Relaxed structures from a DFT study of CO2 adsorbed on Ru(0001) precovered with 5.9 CO per nm²

They can include metastable forms and reference structures, such as a clean host or a free molecule. Learned potentials proposed many of the starting structures, and made any amorphous part.

A slab (C7O8Ru64), relaxed in rev-vdW-DF2 with the first 32 atoms held:
79
Lattice="10.8425 0 0 -5.4212 9.3898 0 0 0 25" pbc="T T F"
Ru 0 1.565 6
Ru 2.711 1.565 6
Ru 5.421 1.565 6
Ru 8.132 1.565 6
Ru -1.355 3.912 6
Ru 1.355 3.912 6
Ru 4.066 3.912 6
Ru 6.777 3.912 6
Ru -2.711 6.26 6
Ru 0 6.26 6
Ru 2.711 6.26 6
Ru 5.421 6.26 6
Ru -4.066 8.607 6
Ru -1.355 8.607 6
Ru 1.355 8.607 6
Ru 4.066 8.607 6
Ru 1.355 0.783 8.138
Ru 4.066 0.783 8.138
Ru 6.777 0.783 8.138
Ru 9.487 0.783 8.138
Ru 0 3.13 8.138
Ru 2.711 3.13 8.138
Ru 5.421 3.13 8.138
Ru 8.132 3.13 8.138
Ru -1.355 5.477 8.138
Ru 1.355 5.477 8.138
Ru 4.066 5.477 8.138
Ru 6.777 5.477 8.138
Ru -2.711 7.825 8.138
Ru 0 7.825 8.138
Ru 2.711 7.825 8.138
Ru 5.421 7.825 8.138
Ru 2.72 1.568 10.248
Ru 4.068 3.902 10.247
Ru 0.01 1.553 10.27
Ru 5.435 1.557 10.253
Ru 8.12 1.562 10.265
Ru -1.351 3.887 10.262
Ru 1.356 3.912 10.28
Ru 6.801 3.914 10.264
Ru 5.428 6.247 10.261
Ru -2.714 6.262 10.252
Ru 0.024 6.268 10.262
Ru 2.725 6.257 10.27
Ru -4.052 8.608 10.261
Ru -1.345 8.585 10.264
Ru 1.352 8.619 10.265
Ru 4.077 8.601 10.253
Ru 1.359 0.758 12.311
Ru 6.772 0.786 12.325
Ru 0.004 3.087 12.344
Ru 8.122 3.127 12.321
Ru 1.395 5.494 12.344
Ru 4.087 5.486 12.311
Ru 6.799 5.476 12.308
Ru -2.7 7.805 12.308
Ru -0.003 7.833 12.321
Ru 4.062 0.752 12.432
Ru 9.476 0.793 12.419
Ru 2.726 3.12 12.357
Ru 5.444 3.149 12.432
Ru -1.367 5.484 12.418
Ru 2.694 7.83 12.418
Ru 5.46 7.801 12.443
C 1.598 3.771 13.96
C 3.956 0.57 14.318
C 9.368 1.053 14.301
C 5.509 3.354 14.317
C -1.458 5.543 14.316
C 5.656 7.666 14.323
C 2.381 7.8 14.296
O 0.654 3 14.388
O 1.796 4.974 14.387
O 9.302 1.199 15.444
O 2.201 7.788 15.435
O 3.894 0.462 15.467
O 5.544 3.478 15.466
O -1.515 5.58 15.468
O 5.764 7.59 15.472

A slab (C7O8Ru64), relaxed in rev-vdW-DF2 with the first 32 atoms held:
79
Lattice="10.8425 0 0 -5.4212 9.3898 0 0 0 25" pbc="T T F"
Ru 0 1.565 6
Ru 2.711 1.565 6
Ru 5.421 1.565 6
Ru 8.132 1.565 6
Ru -1.355 3.912 6
Ru 1.355 3.912 6
Ru 4.066 3.912 6
Ru 6.777 3.912 6
Ru -2.711 6.26 6
Ru 0 6.26 6
Ru 2.711 6.26 6
Ru 5.421 6.26 6
Ru -4.066 8.607 6
Ru -1.355 8.607 6
Ru 1.355 8.607 6
Ru 4.066 8.607 6
Ru 1.355 0.783 8.138
Ru 4.066 0.783 8.138
Ru 6.777 0.783 8.138
Ru 9.487 0.783 8.138
Ru 0 3.13 8.138
Ru 2.711 3.13 8.138
Ru 5.421 3.13 8.138
Ru 8.132 3.13 8.138
Ru -1.355 5.477 8.138
Ru 1.355 5.477 8.138
Ru 4.066 5.477 8.138
Ru 6.777 5.477 8.138
Ru -2.711 7.825 8.138
Ru 0 7.825 8.138
Ru 2.711 7.825 8.138
Ru 5.421 7.825 8.138
Ru 8.155 1.571 10.25
Ru 2.709 1.55 10.266
Ru 0.014 1.551 10.266
Ru 5.412 1.573 10.252
Ru -1.35 3.924 10.268
Ru 1.36 3.913 10.254
Ru 4.074 3.92 10.268
Ru 6.783 3.895 10.287
Ru -2.712 6.253 10.267
Ru -0.008 6.258 10.255
Ru 2.729 6.26 10.253
Ru 5.437 6.255 10.264
Ru -4.06 8.612 10.259
Ru -1.334 8.614 10.264
Ru 1.362 8.59 10.254
Ru 4.058 8.614 10.265
Ru 1.359 0.783 12.33
Ru 4.075 0.778 12.317
Ru 9.482 0.775 12.316
Ru 5.439 3.146 12.316
Ru 8.126 3.146 12.318
Ru -1.366 5.474 12.319
Ru 4.082 5.477 12.318
Ru 6.779 5.454 12.33
Ru 0.007 7.832 12.313
Ru 2.707 7.837 12.311
Ru 6.779 0.789 12.449
Ru -0.02 3.111 12.438
Ru 2.742 3.114 12.438
Ru 1.361 5.513 12.44
Ru -2.679 7.834 12.44
Ru 5.394 7.835 12.439
C 6.747 0.84 14.339
C -0.244 2.979 14.315
C 3.078 3.034 14.298
C 1.36 5.806 14.311
C -2.506 7.802 14.324
C 5.136 7.829 14.31
O 3.283 3.008 15.438
O 6.447 4.829 15.433
O 6.724 0.877 15.496
O -0.368 2.904 15.463
O 1.366 5.966 15.457
O -2.413 7.773 15.478
O 4.991 7.807 15.46
C 5.95 4.953 16.49
O 5.456 5.071 17.538

A slab (C7O8Ru64), relaxed in rev-vdW-DF2 with the first 32 atoms held:
79
Lattice="10.8425 0 0 -5.4212 9.3898 0 0 0 25" pbc="T T F"
Ru 0 1.565 6
Ru 2.711 1.565 6
Ru 5.421 1.565 6
Ru 8.132 1.565 6
Ru -1.355 3.912 6
Ru 1.355 3.912 6
Ru 4.066 3.912 6
Ru 6.777 3.912 6
Ru -2.711 6.26 6
Ru 0 6.26 6
Ru 2.711 6.26 6
Ru 5.421 6.26 6
Ru -4.066 8.607 6
Ru -1.355 8.607 6
Ru 1.355 8.607 6
Ru 4.066 8.607 6
Ru 1.355 0.783 8.138
Ru 4.066 0.783 8.138
Ru 6.777 0.783 8.138
Ru 9.487 0.783 8.138
Ru 0 3.13 8.138
Ru 2.711 3.13 8.138
Ru 5.421 3.13 8.138
Ru 8.132 3.13 8.138
Ru -1.355 5.477 8.138
Ru 1.355 5.477 8.138
Ru 4.066 5.477 8.138
Ru 6.777 5.477 8.138
Ru -2.711 7.825 8.138
Ru 0 7.825 8.138
Ru 2.711 7.825 8.138
Ru 5.421 7.825 8.138
Ru 5.407 1.57 10.239
Ru 1.361 8.585 10.249
Ru 2.717 1.548 10.265
Ru 0.014 1.553 10.26
Ru 8.144 1.576 10.251
Ru -1.351 3.921 10.264
Ru 1.36 3.913 10.255
Ru 4.082 3.922 10.286
Ru 6.772 3.891 10.289
Ru -2.713 6.259 10.268
Ru -0.013 6.253 10.255
Ru 2.731 6.255 10.258
Ru 5.434 6.257 10.268
Ru -4.064 8.614 10.254
Ru -1.335 8.617 10.265
Ru 4.057 8.612 10.258
Ru 1.353 0.779 12.323
Ru 4.077 0.781 12.317
Ru 9.481 0.773 12.307
Ru 8.135 3.11 12.31
Ru -1.348 5.479 12.313
Ru 4.045 5.494 12.318
Ru 6.797 5.48 12.324
Ru 0.004 7.823 12.306
Ru 2.706 7.829 12.304
Ru 6.787 0.766 12.427
Ru -0.038 3.116 12.436
Ru 2.712 3.101 12.42
Ru 1.352 5.511 12.444
Ru -2.679 7.849 12.422
Ru 5.388 7.849 12.425
Ru 5.412 3.15 12.457
C 6.024 4.053 14.23
C 6.834 0.538 14.31
C 2.627 2.85 14.305
C -0.496 3.008 14.275
C 1.34 5.786 14.32
C -2.489 7.852 14.31
C 5.124 7.898 14.305
O 6.675 5.108 14.447
O 5.497 3.165 14.892
O 2.553 2.691 15.446
O -0.756 2.951 15.402
O 6.876 0.379 15.454
O 1.331 5.941 15.466
O -2.384 7.846 15.461
O 4.972 7.925 15.451

A slab (C7O8Ru64), relaxed in rev-vdW-DF2 with the first 32 atoms held:
79
Lattice="10.8425 0 0 -5.4212 9.3898 0 0 0 25" pbc="T T F"
Ru 0 1.565 6
Ru 2.711 1.565 6
Ru 5.421 1.565 6
Ru 8.132 1.565 6
Ru -1.355 3.912 6
Ru 1.355 3.912 6
Ru 4.066 3.912 6
Ru 6.777 3.912 6
Ru -2.711 6.26 6
Ru 0 6.26 6
Ru 2.711 6.26 6
Ru 5.421 6.26 6
Ru -4.066 8.607 6
Ru -1.355 8.607 6
Ru 1.355 8.607 6
Ru 4.066 8.607 6
Ru 1.355 0.783 8.138
Ru 4.066 0.783 8.138
Ru 6.777 0.783 8.138
Ru 9.487 0.783 8.138
Ru 0 3.13 8.138
Ru 2.711 3.13 8.138
Ru 5.421 3.13 8.138
Ru 8.132 3.13 8.138
Ru -1.355 5.477 8.138
Ru 1.355 5.477 8.138
Ru 4.066 5.477 8.138
Ru 6.777 5.477 8.138
Ru -2.711 7.825 8.138
Ru 0 7.825 8.138
Ru 2.711 7.825 8.138
Ru 5.421 7.825 8.138
Ru 2.73 1.567 10.239
Ru -4.059 8.591 10.246
Ru -0.013 1.574 10.251
Ru 5.431 1.555 10.259
Ru 8.144 1.554 10.258
Ru -1.346 3.911 10.269
Ru 1.361 3.896 10.279
Ru 4.071 3.915 10.268
Ru 6.786 3.913 10.253
Ru -2.693 6.255 10.262
Ru 0.012 6.263 10.273
Ru 2.716 6.252 10.262
Ru 5.418 6.26 10.254
Ru -1.359 8.607 10.298
Ru 1.354 8.609 10.255
Ru 4.09 8.613 10.258
Ru 6.796 0.781 12.31
Ru 9.492 0.769 12.315
Ru 0.023 3.144 12.314
Ru 2.704 3.139 12.319
Ru -1.323 5.465 12.334
Ru 1.358 5.461 12.317
Ru 4.052 5.474 12.316
Ru 5.427 7.827 12.312
Ru 1.335 0.797 12.434
Ru 4.067 0.789 12.382
Ru 5.399 3.111 12.432
Ru 8.16 3.102 12.434
Ru 6.776 5.51 12.436
Ru -2.72 7.822 12.379
Ru 0.023 7.814 12.373
Ru 2.713 7.827 12.44
C -1.333 8.596 13.781
C 1.19 0.867 14.323
C 8.348 2.897 14.306
C 5.099 2.966 14.299
C 6.765 5.779 14.306
C 2.633 7.812 14.33
O -1.342 8.585 14.978
O -0.859 5.511 15.159
O 4.939 2.892 15.443
O 1.106 0.904 15.476
O 8.447 2.779 15.453
O 6.773 5.924 15.456
O 2.575 7.797 15.486
C -1.059 5.934 16.238
O -1.244 6.336 17.313

A slab (C7O8Ru64), relaxed in rev-vdW-DF2 with the first 32 atoms held:
79
Lattice="10.8425 0 0 -5.4212 9.3898 0 0 0 25" pbc="T T F"
Ru 0 1.565 6
Ru 2.711 1.565 6
Ru 5.421 1.565 6
Ru 8.132 1.565 6
Ru -1.355 3.912 6
Ru 1.355 3.912 6
Ru 4.066 3.912 6
Ru 6.777 3.912 6
Ru -2.711 6.26 6
Ru 0 6.26 6
Ru 2.711 6.26 6
Ru 5.421 6.26 6
Ru -4.066 8.607 6
Ru -1.355 8.607 6
Ru 1.355 8.607 6
Ru 4.066 8.607 6
Ru 1.355 0.783 8.138
Ru 4.066 0.783 8.138
Ru 6.777 0.783 8.138
Ru 9.487 0.783 8.138
Ru 0 3.13 8.138
Ru 2.711 3.13 8.138
Ru 5.421 3.13 8.138
Ru 8.132 3.13 8.138
Ru -1.355 5.477 8.138
Ru 1.355 5.477 8.138
Ru 4.066 5.477 8.138
Ru 6.777 5.477 8.138
Ru -2.711 7.825 8.138
Ru 0 7.825 8.138
Ru 2.711 7.825 8.138
Ru 5.421 7.825 8.138
Ru -2.717 6.256 10.24
Ru 0.007 1.561 10.268
Ru 2.712 1.562 10.253
Ru 5.441 1.566 10.253
Ru 8.127 1.552 10.252
Ru -1.343 3.892 10.261
Ru 1.36 3.911 10.276
Ru 4.075 3.892 10.261
Ru 6.788 3.917 10.268
Ru 0.018 6.267 10.265
Ru 2.725 6.254 10.262
Ru 5.426 6.256 10.276
Ru -4.051 8.607 10.262
Ru -1.345 8.587 10.259
Ru 1.349 8.615 10.265
Ru 4.075 8.598 10.253
Ru 1.359 0.756 12.309
Ru 6.758 0.77 12.319
Ru 0.01 3.086 12.343
Ru 5.4 3.135 12.316
Ru 1.397 5.495 12.34
Ru 4.094 5.463 12.317
Ru 6.778 5.462 12.313
Ru -2.694 7.812 12.306
Ru -0.002 7.847 12.318
Ru 4.07 0.777 12.442
Ru 9.494 0.766 12.402
Ru 2.736 3.121 12.368
Ru 8.096 3.122 12.425
Ru -1.358 5.501 12.41
Ru 2.693 7.823 12.422
Ru 5.463 7.794 12.438
C 1.584 3.781 13.961
C 4.048 0.797 14.338
C 9.65 0.797 14.302
C 7.711 3.182 14.283
C -1.306 5.766 14.294
C 5.76 7.458 14.281
C 2.386 7.792 14.299
O 0.63 3.018 14.386
O 1.777 4.985 14.387
O 9.742 0.812 15.45
O 7.493 3.217 15.419
O -1.281 5.925 15.437
O 5.924 7.255 15.41
O 2.21 7.778 15.439
O 4.037 0.802 15.494
